Relaxed crystal structures

LaMg2Ru (Cmcm), relaxed in r2SCAN:
{"group": "Cmcm", "cell": {"a": 4.583, "b": 10.323, "c": 7.837}, "sites": [["La", "4c", 0, 0.0453, 0.25], ["Mg", "8f", 0, 0.3378, 0.0526], ["Ru", "4c", 0, 0.8128, 0.25]]}

MgSiN2 (Pna21), relaxed in LDA:
{"group": "Pna2_1", "cell": {"a": 5.236, "b": 6.409, "c": 4.951}, "sites": [["Mg", "4a", 0.0839, 0.6228, 0.9881], ["Si", "4a", 0.0707, 0.1255, -0.0004], ["N", "4a", 0.0493, 0.0961, 0.3478], ["N", "4a", 0.1083, 0.655, 0.4094]]}

Mg2AlB5 (R-3m), relaxed in r2SCAN:
{"group": "R-3m", "cell": {"a": 3.055, "c": 57.799}, "sites": [["Mg", "6c", 0, 0, 0.0301], ["Mg", "6c", 0, 0, 0.0898], ["Al", "6c", 0, 0, 0.1478], ["B", "6c", 0, 0, 0.3334], ["B", "6c", 0, 0, 0.3938], ["B", "6c", 0, 0, 0.2728], ["B", "6c", 0, 0, 0.4552], ["B", "6c", 0, 0, 0.2118]]}

Mg2BeB5 (R-3m), relaxed in r2SCAN:
{"group": "R-3m", "cell": {"a": 3.064, "c": 52.423}, "sites": [["Mg", "6c", 0, 0, 0.0332], ["Mg", "6c", 0, 0, 0.0984], ["Be", "6c", 0, 0, 0.1533], ["B", "6c", 0, 0, 0.3334], ["B", "6c", 0, 0, 0.4002], ["B", "6c", 0, 0, 0.2665], ["B", "6c", 0, 0, 0.4669], ["B", "6c", 0, 0, 0.1962]]}

Mg2VB4 (R-3m), relaxed in r2SCAN:
{"group": "R-3m", "cell": {"a": 3.015, "c": 27.786}, "sites": [["V", "3a", 0, 0, 0], ["Mg", "6c", 0, 0, 0.1196], ["B", "6c", 0, 0, 0.3892], ["B", "6c", 0, 0, 0.2775]]}

Mg2V2C (P-3m1), relaxed in LDA:
{"group": "P-3m1", "cell": {"a": 2.973, "c": 9.319}, "sites": [["C", "1a", 0, 0, 0], ["V", "2d", "1/3", "2/3", 0.108], ["Mg", "2d", "2/3", "1/3", 0.3582]]}

Mg2TaB4 (R-3m), relaxed in r2SCAN:
{"group": "R-3m", "cell": {"a": 3.052, "c": 28.642}, "sites": [["Ta", "3a", 0, 0, 0], ["Mg", "6c", 0, 0, 0.1216], ["B", "6c", 0, 0, 0.3928], ["B", "6c", 0, 0, 0.2739]]}

Mg2MoB4 (R-3m), relaxed in LDA:
{"group": "R-3m", "cell": {"a": 2.995, "c": 28.064}, "sites": [["Mo", "3a", 0, 0, 0], ["Mg", "6c", 0, 0, 0.1209], ["B", "6c", 0, 0, 0.3923], ["B", "6c", 0, 0, 0.2746]]}

Mg2VB5 (R-3m), relaxed in r2SCAN:
{"group": "R-3m", "cell": {"a": 3.014, "c": 58.505}, "sites": [["Mg", "6c", 0, 0, 0.0296], ["V", "6c", 0, 0, 0.0876], ["Mg", "6c", 0, 0, 0.1443], ["B", "6c", 0, 0, 0.3333], ["B", "6c", 0, 0, 0.3943], ["B", "6c", 0, 0, 0.2723], ["B", "6c", 0, 0, 0.4474], ["B", "6c", 0, 0, 0.2193]]}

Mg2Ta2C3 (R-3m), relaxed in LDA:
{"group": "R-3m", "cell": {"a": 3.143, "c": 30.773}, "sites": [["C", "3a", 0, 0, 0], ["Ta", "6c", 0, 0, 0.2916], ["C", "6c", 0, 0, 0.4141], ["Mg", "6c", 0, 0, 0.1212]]}

Mg2VB5 (R-3m), relaxed in r2SCAN:
{"group": "R-3m", "cell": {"a": 3.031, "c": 57.478}, "sites": [["V", "6c", 0, 0, 0.0256], ["Mg", "6c", 0, 0, 0.0844], ["Mg", "6c", 0, 0, 0.1435], ["B", "6c", 0, 0, 0.3333], ["B", "6c", 0, 0, 0.3858], ["B", "6c", 0, 0, 0.2808], ["B", "6c", 0, 0, 0.4477], ["B", "6c", 0, 0, 0.219]]}

Mg2VB5 (Cmcm), relaxed in r2SCAN:
{"group": "Cmcm", "cell": {"a": 3.33, "b": 29.223, "c": 3.032}, "sites": [["Mg", "4c", 0, 0.0455, 0.25], ["Mg", "4c", 0, 0.8627, 0.25], ["V", "4c", 0, 0.2213, 0.25], ["B", "4c", 0, 0.4851, 0.25], ["B", "4c", 0, 0.4233, 0.25], ["B", "4c", 0, 0.2992, 0.25], ["B", "4c", 0, 0.6064, 0.25], ["B", "4c", 0, 0.6673, 0.25]]}
